Relaxed structures from a DFT study of an O vacancy near the interface of amorphous HfO2 on amorphous SiO2

They can include metastable forms and reference structures, such as a clean host or a free molecule. Learned potentials proposed many of the starting structures, and made any amorphous part.

A reaction's end (H2Hf40O149Si35), relaxed in HSE06:
226
Lattice="11 0 0 0 11 0 0 0 24.3671" pbc="T T T"
O 7.01 3.694 0.067
Si 7.969 2.384 0.19
Hf 8.03 7.358 0.16
Hf 3.323 10.775 0.228
O 1.194 3.277 0.568
O 0.793 8.767 0.571
O 7.005 1.274 0.936
Hf 4.322 7.61 0.9
O 9.282 2.816 1.08
Hf 10.582 4.626 1.158
O 6.234 8.021 1.21
O 1.655 0.273 1.28
O 9.018 8.723 1.403
Hf 10.824 10.431 1.4
O 8.713 5.847 1.522
Hf 7.253 10.088 1.478
O 3.991 0.905 1.877
O 3.466 9.299 1.874
O 8.992 0.148 1.975
Hf 2.231 2.108 2.068
O 0.653 5.86 2.293
O 4.159 3.393 2.532
O 3.44 6.713 2.474
Hf 5.645 1.964 2.708
O 0.14 1.365 2.889
O 5.835 10.797 2.937
O 7.365 3.023 2.992
O 0.192 9.126 2.997
Hf 9.225 1.882 3.1
O 9.812 4.119 3.228
Hf 1.628 7.632 3.235
Hf 7.903 4.977 3.254
O 7.522 9.119 3.294
O 1.491 3.438 3.409
Hf 9.326 8.28 3.404
Hf 3.728 10.463 3.505
Hf 4.019 5.102 3.683
O 5.985 5.512 3.668
O 2.533 1.008 3.916
Hf 0.391 4.976 4.326
O 8.168 0.587 4.359
O 8.361 6.673 4.356
O 10.921 7.1 4.396
O 2.755 8.762 4.469
O 5.321 1.68 4.63
O 2.191 5.974 4.589
Hf 6.677 10.078 4.844
Hf 1.118 1.964 4.999
O 10.001 2.309 5.159
O 4.688 10.16 5.222
O 3.898 3.891 5.325
O 9.264 9.096 5.299
O 7.66 4.432 5.46
O 6.146 8.164 5.486
O 4.458 6.308 5.572
O 0.287 0.155 5.697
O 1.283 3.866 5.814
Hf 6.534 6.214 5.753
O 10.189 5.292 6.02
Hf 9.207 0.328 6.062
Hf 9.832 7.297 6.199
Hf 4.128 8.374 6.16
Hf 4.436 2.186 6.346
O 2.416 1.627 6.629
Hf 9.109 3.606 6.58
Hf 2.763 5.152 6.576
O 7.299 10.645 6.689
O 8.388 1.823 7.136
O 8.074 6.803 7.067
O 0.464 8.055 7.105
Hf 0.823 10.1 7.266
O 2.759 9.659 7.4
O 3.233 6.973 7.534
O 4.87 0.542 7.551
O 5.922 2.838 7.586
O 9.801 10.327 7.767
O 3.429 3.682 7.91
O 5.084 8.75 7.925
O 0.021 3.064 8.009
O 1.257 5.529 8.004
O 5.862 5.793 8.004
Hf 6.773 0.949 8.199
Hf 1.853 2.26 8.529
O 8.807 4.249 8.479
O 0.871 0.49 8.712
Hf 1.667 7.439 8.759
Hf 7.794 6.033 8.94
Hf 4.043 10.322 8.99
Hf 5.107 3.963 9.226
Hf 10.832 4.644 9.225
O 9.798 6.498 9.253
Hf 4.89 7.323 9.32
O 3.321 1.264 9.513
O 8.414 1.141 9.628
O 0.433 8.96 9.568
O 6.121 10.463 9.596
O 3.187 8.436 9.695
Hf 10.08 10.826 9.739
O 6.919 7.577 9.805
O 3.922 5.651 10.023
O 5.921 2.243 10.104
O 6.862 4.626 10.166
O 1.364 3.555 10.293
O 1.111 6.272 10.459
Hf 7.976 2.923 10.559
O 9.069 9.248 10.607
O 9.824 3.732 10.887
Hf 10.421 7.678 10.875
Hf 7.061 9.332 10.979
O 10.8 0.938 11.153
O 3.904 10.622 11.244
O 5.126 8.358 11.257
Hf 4.198 1.758 11.383
Hf 2.594 5.026 11.425
Hf 0.236 2.648 11.915
O 8.991 6.637 11.889
Si 4.191 9.334 12.177
O 7.485 10.821 12.169
O 2.363 1.991 12.323
H 4.398 3.651 12.343
O 7.867 2.402 12.412
O 0.371 7.885 12.556
O 5.492 1.397 12.838
Si 7.06 1.117 13.012
H 4.502 3.253 13.007
O 1.006 4.375 12.99
O 3.515 5.851 12.997
O 7.258 8.177 12.962
O 2.941 8.716 12.993
Si 8.408 7.047 13.31
O 5.239 9.731 13.382
Si 1.867 1.476 13.823
O 0.334 1.924 13.788
O 2.035 10.905 13.933
Si 0.068 7.638 14.108
Si 6.177 8.661 14.13
O 7.721 5.86 14.157
O 9.658 4.186 14.303
O 9.462 7.809 14.282
Si 2.311 9.393 14.337
Si 0.25 4.608 14.447
Si 4.328 6.046 14.372
O 5.357 7.314 14.409
O 7.484 0.899 14.56
O 5.097 4.635 14.642
O 0.444 6.189 14.678
O 2.825 2.196 14.887
O 0.959 8.723 14.893
Si 8.41 4.789 15.165
O 7.067 9.372 15.278
O 3.373 9.335 15.549
O 3.48 6.296 15.748
Si 7.682 10.838 15.735
O 7.237 3.839 15.787
O 0.716 3.918 15.831
Si 5.621 3.931 16.009
O 4.954 2.476 16.29
O 9.219 10.897 16.273
Si 3.403 2.026 16.385
O 9.121 5.515 16.416
O 0.304 1.462 16.848
O 3.102 0.54 16.903
O 6.83 0.27 17.029
Si 3.352 9.966 17.032
Si 0.897 2.97 17.121
O 5.063 4.835 17.248
Si 4.208 6.224 17.202
O 2.499 2.942 17.369
O 5.34 7.353 17.442
Si 10.016 0.674 17.459
O 4.765 9.84 17.718
Si 8.947 5.75 17.994
O 2.357 9.118 17.977
O 9.152 1.826 18.235
Si 6.166 10.388 18.182
O 3.099 6.529 18.339
O 7.638 6.581 18.27
O 0.168 3.478 18.482
O 10.216 6.568 18.533
Si 6.443 7.544 18.607
O 7.009 9.059 18.56
O 10.404 10.615 18.625
O 8.728 4.354 18.761
Si 2.598 7.916 19.045
Si 9.692 3.115 19.067
O 5.977 0.301 19.476
O 1.224 7.625 19.771
Si 10.684 7.252 19.909
O 5.887 7.142 20.073
Si 9.899 10.227 20.118
O 3.643 8.407 20.196
O 9.881 8.621 20.239
O 8.418 10.787 20.413
Si 7.012 0.521 20.675
O 9.657 2.877 20.681
O 7.19 2.105 20.817
O 10.483 6.191 21.119
Si 4.706 7.57 21.09
O 10.891 10.912 21.202
Si 8.345 2.865 21.641
O 3.916 6.291 21.686
O 7.8 4.334 22.008
O 6.327 10.947 22.005
O 5.387 8.491 22.256
O 1 1.888 22.594
O 1.015 7.536 22.647
Si 0.428 0.355 22.65
O 5.191 4.245 22.65
Si 10.654 6.601 22.68
O 2.588 4.127 22.779
Si 3.866 5.159 22.86
Si 6.131 9.724 23.004
O 1.729 10.306 22.958
O 8.528 2.062 23.053
Si 6.675 4.638 23.144
O 9.404 7.458 23.155
Si 1.968 2.821 23.517
O 6.769 6.162 23.571
Si 1.579 8.711 23.561
O 10.764 5.357 23.717
O 7.496 9.338 23.783
O 10.46 0.072 23.877
O 3.174 8.639 23.862
O 3.094 1.819 24.12
O 3.921 5.94 24.263
O 5.27 10.279 24.277

A reaction's end (H2Hf40O149Si35), relaxed in HSE06:
226
Lattice="11 0 0 0 11 0 0 0 24.3671" pbc="T T T"
O 7.004 3.684 0.062
Hf 8.032 7.355 0.138
Si 7.973 2.382 0.18
Hf 3.285 10.77 0.232
O 1.17 3.27 0.548
O 0.739 8.73 0.47
O 7.012 1.271 0.937
Hf 4.318 7.619 0.891
O 9.286 2.821 1.062
Hf 10.588 4.65 1.15
O 6.235 8.016 1.198
O 1.592 0.267 1.254
Hf 10.789 10.351 1.287
O 9.037 8.726 1.38
O 8.715 5.855 1.507
Hf 7.267 10.09 1.48
O 3.964 0.897 1.868
O 3.411 9.288 1.894
O 9.029 0.157 1.951
Hf 2.199 2.103 2.058
O 0.659 5.888 2.285
O 4.203 3.406 2.493
O 3.462 6.717 2.475
Hf 5.655 1.967 2.652
O 0.188 1.494 2.93
O 0.222 9.122 2.94
O 5.835 10.779 2.912
O 7.378 3.027 2.985
Hf 9.246 1.899 3.085
O 9.833 4.139 3.217
Hf 1.676 7.662 3.247
Hf 7.911 4.985 3.252
O 7.552 9.122 3.282
O 1.578 3.506 3.395
Hf 9.36 8.283 3.394
Hf 3.744 10.474 3.516
Hf 4.026 5.086 3.667
O 5.994 5.516 3.679
O 2.545 1.016 3.916
O 8.195 0.594 4.337
Hf 0.414 5.013 4.311
O 8.387 6.684 4.341
O 10.957 7.133 4.402
O 2.769 8.785 4.504
O 5.318 1.655 4.568
O 2.219 5.997 4.597
Hf 6.699 10.084 4.832
Hf 1.113 2 4.963
O 10.003 2.339 5.162
O 4.71 10.17 5.238
O 3.898 3.888 5.305
O 9.288 9.105 5.278
O 7.691 4.456 5.448
O 6.17 8.175 5.493
O 0.29 0.183 5.648
O 4.478 6.314 5.604
O 1.29 3.883 5.808
Hf 6.557 6.225 5.759
O 10.213 5.327 6.006
Hf 9.214 0.358 6.059
Hf 9.858 7.332 6.202
Hf 4.163 8.382 6.202
Hf 4.434 2.157 6.272
O 2.413 1.61 6.607
Hf 9.137 3.646 6.574
Hf 2.787 5.168 6.576
O 7.322 10.666 6.662
O 8.418 1.857 7.146
O 8.102 6.829 7.077
O 0.49 8.111 7.104
Hf 0.864 10.163 7.218
O 5.947 2.881 7.411
O 2.78 9.646 7.438
O 4.873 0.585 7.574
O 3.284 6.958 7.599
O 9.848 10.323 7.737
O 3.46 3.687 7.891
O 0.068 3.1 8.037
O 1.27 5.579 7.984
O 5.91 5.776 8.003
O 5.099 8.738 7.965
Hf 6.799 0.992 8.202
Hf 1.882 2.283 8.49
O 8.866 4.304 8.47
O 0.882 0.518 8.695
Hf 1.67 7.491 8.748
Hf 7.842 6.086 8.973
Hf 4.089 10.344 9.018
Hf 5.274 3.956 9.059
Hf 10.892 4.689 9.237
O 9.839 6.548 9.261
Hf 4.862 7.311 9.392
O 3.291 1.257 9.54
O 8.482 1.104 9.598
O 0.443 8.982 9.624
O 6.152 10.466 9.556
O 3.19 8.447 9.737
Hf 10.12 10.817 9.729
O 6.887 7.59 9.833
O 6.133 2.253 9.864
O 6.937 4.638 10.146
O 3.989 5.611 10.156
O 1.493 3.568 10.322
H 4.061 3.357 10.353
Hf 8.052 2.913 10.513
O 1.104 6.304 10.452
O 9.079 9.282 10.661
O 9.903 3.756 10.863
Hf 10.438 7.697 10.913
Hf 7.064 9.371 10.972
O 10.737 0.95 11.18
O 5.109 8.413 11.319
O 3.973 10.69 11.263
Hf 3.98 1.827 11.441
Hf 2.563 5.202 11.593
O 8.939 6.675 11.84
Hf 0.293 2.654 11.871
H 3.512 3.631 12.232
Si 4.189 9.419 12.231
O 7.291 10.904 12.151
O 2.199 1.639 12.398
O 7.871 2.442 12.369
O 0.415 7.719 12.607
O 5.415 1.688 12.753
Si 6.956 1.24 12.976
O 0.989 4.395 12.982
O 7.255 8.239 12.966
O 2.859 8.933 13.003
O 3.41 6.108 13.114
Si 8.371 7.061 13.277
O 5.207 9.807 13.458
O 0.231 2.127 13.835
Si 1.633 1.351 13.923
O 7.668 5.858 14.08
Si 6.189 8.736 14.144
O 1.401 10.795 14.118
Si 0.055 7.481 14.153
O 9.456 7.762 14.257
O 9.569 4.144 14.362
Si 2.142 9.407 14.389
O 7.342 0.985 14.532
Si 0.184 4.457 14.459
Si 4.307 6.165 14.452
O 5.376 7.396 14.462
O 5.006 4.71 14.626
O 0.346 6.035 14.746
O 2.724 1.904 14.951
O 0.998 8.465 14.994
Si 8.325 4.826 15.151
O 7.104 9.441 15.266
O 3.264 9.552 15.531
O 7.16 3.855 15.736
Si 7.653 10.933 15.697
O 0.661 3.839 15.874
Si 5.549 3.934 15.947
O 3.526 6.421 15.861
O 9.208 -0.001 16.174
O 4.918 2.46 16.159
Si 3.404 1.971 16.414
O 8.92 5.648 16.408
O 0.36 1.391 16.884
O 6.836 0.3 17.036
Si 3.389 9.983 17.071
O 3.249 0.571 17.176
Si 0.919 2.914 17.158
O 5.003 4.752 17.25
O 2.524 2.957 17.345
Si 4.297 6.216 17.278
Si 10.019 0.643 17.426
O 5.562 7.198 17.473
O 4.86 9.672 17.574
Si 8.981 5.741 18.007
O 2.413 9.126 18.022
Si 6.192 10.329 18.131
O 9.178 1.778 18.238
O 3.248 6.576 18.449
O 0.221 3.39 18.543
O 10.336 6.475 18.474
O 7.096 9.047 18.523
O 10.339 10.52 18.548
O 7.807 6.588 18.634
O 8.781 4.289 18.658
Si 6.554 7.532 18.696
Si 9.716 3.065 19.066
Si 2.643 7.941 19.107
O 5.939 0.195 19.454
O 1.252 7.597 19.767
Si 10.715 7.199 19.864
O 5.882 7.236 20.133
Si 9.877 10.167 20.066
O 9.891 8.561 20.187
O 3.622 8.47 20.298
O 8.4 10.721 20.407
Si 6.984 0.45 20.645
O 9.623 2.854 20.678
O 7.167 2.036 20.78
O 10.481 6.155 21.087
Si 4.689 7.594 21.149
O 10.89 10.888 21.117
Si 8.299 2.82 21.615
O 3.907 6.285 21.688
O 7.743 4.288 21.971
O 6.291 10.903 21.985
O 5.366 8.455 22.36
Si 0.418 0.338 22.572
O 0.988 1.874 22.555
Si 10.649 6.592 22.642
O 1.022 7.514 22.578
O 5.163 4.235 22.67
O 2.567 4.122 22.777
Si 3.844 5.156 22.865
O 1.72 10.295 22.9
O 8.494 2.038 23.038
Si 6.112 9.724 23.036
Si 6.658 4.62 23.135
O 9.399 7.454 23.12
Si 1.942 2.807 23.498
Si 1.572 8.699 23.489
O 6.784 6.144 23.555
O 10.764 5.367 23.701
O 10.433 0.044 23.785
O 7.493 9.357 23.795
O 3.151 8.648 23.862
O 3.063 1.804 24.108
O 3.903 5.95 24.262
O 5.248 10.29 24.299

A reaction's end (Hf40O149Si35), relaxed in HSE06:
224
Lattice="11 0 0 0 11 0 0 0 24.3671" pbc="T T T"
O 7.012 3.689 0.068
Si 7.973 2.38 0.188
Hf 8.033 7.353 0.159
Hf 3.321 10.771 0.222
O 1.195 3.272 0.561
O 0.79 8.76 0.554
O 7.009 1.268 0.935
Hf 4.325 7.608 0.895
O 9.286 2.812 1.078
Hf 10.586 4.623 1.153
O 6.237 8.017 1.212
O 1.65 0.27 1.269
O 9.023 8.719 1.401
Hf 10.823 10.418 1.38
O 8.717 5.841 1.519
Hf 7.257 10.084 1.478
O 3.991 0.899 1.871
O 3.458 9.292 1.871
O 9 0.145 1.97
Hf 2.232 2.103 2.061
O 0.659 5.858 2.287
O 4.167 3.39 2.526
O 3.448 6.709 2.47
Hf 5.649 1.96 2.702
O 0.149 1.375 2.892
O 5.837 10.791 2.932
O 7.37 3.019 2.99
O 0.2 9.122 2.985
Hf 9.231 1.878 3.097
O 9.82 4.115 3.225
Hf 1.636 7.629 3.228
Hf 7.91 4.971 3.253
O 7.531 9.119 3.294
O 1.505 3.44 3.404
Hf 9.335 8.279 3.403
Hf 3.731 10.458 3.501
Hf 4.024 5.096 3.679
O 5.991 5.508 3.667
O 2.537 1.002 3.909
Hf 0.399 4.975 4.32
O 8.175 0.584 4.356
O 8.366 6.672 4.352
O 10.928 7.099 4.391
O 2.758 8.757 4.467
O 5.326 1.675 4.625
O 2.199 5.972 4.586
Hf 6.679 10.078 4.843
Hf 1.121 1.961 4.989
O 10.004 2.306 5.16
O 4.69 10.153 5.217
O 3.903 3.889 5.322
O 9.276 9.092 5.299
O 7.668 4.43 5.458
O 6.152 8.162 5.482
O 4.466 6.303 5.574
O 0.291 0.152 5.691
Hf 6.542 6.213 5.745
O 1.287 3.862 5.809
O 10.195 5.29 6.011
Hf 9.21 0.331 6.062
Hf 9.838 7.292 6.195
Hf 4.13 8.366 6.154
Hf 4.444 2.187 6.341
O 2.424 1.628 6.617
Hf 9.119 3.607 6.583
Hf 2.767 5.149 6.576
O 7.304 10.648 6.685
O 8.396 1.823 7.143
O 8.079 6.799 7.066
O 0.467 8.047 7.107
Hf 0.825 10.089 7.255
O 2.764 9.658 7.388
O 4.877 0.542 7.54
O 3.232 6.968 7.534
O 5.93 2.843 7.581
O 9.806 10.325 7.766
O 3.437 3.68 7.913
O 5.085 8.741 7.92
O 0.025 3.064 8.011
O 1.257 5.524 7.995
O 5.866 5.787 8.015
Hf 6.777 0.953 8.199
Hf 1.846 2.257 8.509
O 8.823 4.259 8.478
O 0.884 0.482 8.699
Hf 1.667 7.428 8.768
Hf 7.803 6.038 8.943
Hf 4.045 10.316 8.971
Hf 5.129 3.972 9.223
Hf 10.847 4.651 9.235
O 9.801 6.503 9.256
Hf 4.895 7.322 9.326
O 3.329 1.266 9.498
O 8.421 1.134 9.636
O 0.431 8.957 9.57
O 6.118 10.454 9.572
O 3.192 8.433 9.693
Hf 10.095 10.826 9.737
O 6.923 7.587 9.802
O 3.935 5.639 10.022
O 5.927 2.23 10.088
O 6.881 4.619 10.161
O 1.388 3.543 10.286
O 1.105 6.26 10.451
Hf 7.988 2.919 10.568
O 9.076 9.279 10.651
O 9.837 3.723 10.89
Hf 10.426 7.678 10.882
Hf 7.061 9.35 10.975
O 10.825 0.943 11.141
O 3.906 10.613 11.242
Hf 4.195 1.748 11.348
O 5.135 8.358 11.268
Hf 2.647 4.987 11.443
Hf 0.261 2.65 11.914
O 8.979 6.655 11.887
O 7.304 10.89 12.149
Si 4.187 9.328 12.182
O 2.401 2.012 12.336
O 7.865 2.423 12.424
O 0.379 7.875 12.559
O 5.422 1.617 12.868
Si 6.976 1.196 13.025
O 1.015 4.374 12.997
O 3.544 5.819 12.992
O 7.267 8.215 12.969
O 2.939 8.698 12.992
Si 8.405 7.066 13.313
O 5.208 9.745 13.406
Si 1.894 1.479 13.827
O 0.355 1.906 13.777
O 2.079 10.906 13.922
Si 0.072 7.643 14.112
Si 6.167 8.675 14.132
O 7.726 5.872 14.155
O 9.667 4.194 14.299
O 9.467 7.818 14.282
Si 2.321 9.39 14.337
Si 4.359 6.022 14.365
O 5.369 7.309 14.39
Si 0.259 4.615 14.45
O 7.405 0.919 14.56
O 5.117 4.611 14.625
O 0.452 6.196 14.688
O 2.82 2.203 14.908
O 0.956 8.74 14.887
Si 8.414 4.794 15.158
O 7.05 9.387 15.284
O 3.372 9.322 15.558
O 3.505 6.285 15.736
Si 7.649 10.862 15.733
O 7.251 3.83 15.777
O 0.721 3.921 15.834
Si 5.632 3.915 15.995
O 9.194 10.937 16.246
O 4.962 2.467 16.302
Si 3.409 2.024 16.398
O 9.119 5.522 16.411
O 0.298 1.466 16.843
O 3.106 0.534 16.908
O 6.812 0.279 17.04
Si 3.349 9.96 17.038
Si 0.9 2.969 17.122
O 5.083 4.829 17.236
Si 4.23 6.218 17.191
Si 10.002 0.685 17.445
O 2.501 2.936 17.383
O 5.364 7.346 17.43
O 4.759 9.826 17.73
Si 8.958 5.752 17.99
O 2.35 9.114 17.982
O 9.147 1.833 18.234
Si 6.157 10.386 18.19
O 3.121 6.53 18.326
O 7.664 6.597 18.286
O 0.169 3.477 18.483
O 10.238 6.559 18.523
Si 6.455 7.546 18.605
O 7.011 9.064 18.562
O 10.382 10.611 18.6
O 8.731 4.359 18.758
Si 2.606 7.908 19.042
Si 9.692 3.118 19.066
O 5.969 0.295 19.489
O 1.239 7.6 19.774
Si 10.695 7.244 19.901
O 5.891 7.139 20.068
Si 9.899 10.224 20.101
O 3.648 8.403 20.194
O 9.896 8.618 20.224
O 8.418 10.778 20.413
Si 7.014 0.516 20.678
O 9.658 2.879 20.68
O 7.194 2.1 20.816
O 10.478 6.186 21.113
Si 4.711 7.565 21.086
O 10.896 10.913 21.179
Si 8.347 2.863 21.639
O 3.923 6.286 21.682
O 7.799 4.331 22.008
O 6.333 10.946 22.013
O 5.393 8.486 22.253
Si 0.43 0.35 22.632
O 1.002 1.882 22.585
O 1.017 7.528 22.635
O 5.191 4.239 22.652
Si 10.653 6.595 22.672
O 2.589 4.122 22.774
Si 3.868 5.155 22.857
O 1.73 10.3 22.943
Si 6.134 9.719 23.005
O 8.531 2.06 23.051
Si 6.675 4.633 23.145
O 9.405 7.453 23.152
Si 1.969 2.815 23.51
Si 1.58 8.706 23.546
O 6.769 6.157 23.573
O 10.766 5.352 23.711
O 7.498 9.332 23.785
O 10.459 0.062 23.858
O 3.174 8.636 23.855
O 3.094 1.813 24.113
O 3.92 5.938 24.259
O 5.269 10.268 24.278
